Relaxed surfaces of BaO (Fm-3m)

Miller indices refer to the conventional cell with roughly a = 5.5 Å. A slab's termination, or an adsorbate's site, needn't be the most stable one. Unless it was free, the lattice is the bulk crystal's, which may come from another functional.

A (100) slab (6 Ba and 6 O atoms), relaxed in r2SCAN+rVV10:
12
Lattice="3.9019 0 0 0 3.9019 0 0 0 29.5953" pbc="T T F"
Ba 0 0 7.926
O 1.951 1.951 8.08
O 0 0 10.546
Ba 1.951 1.951 10.655
Ba 0 0 13.419
O 1.951 1.951 13.49
O 0 0 16.106
Ba 1.951 1.951 16.176
Ba 0 0 18.94
O 1.951 1.951 19.049
O 0 0 21.515
Ba 1.951 1.951 21.669
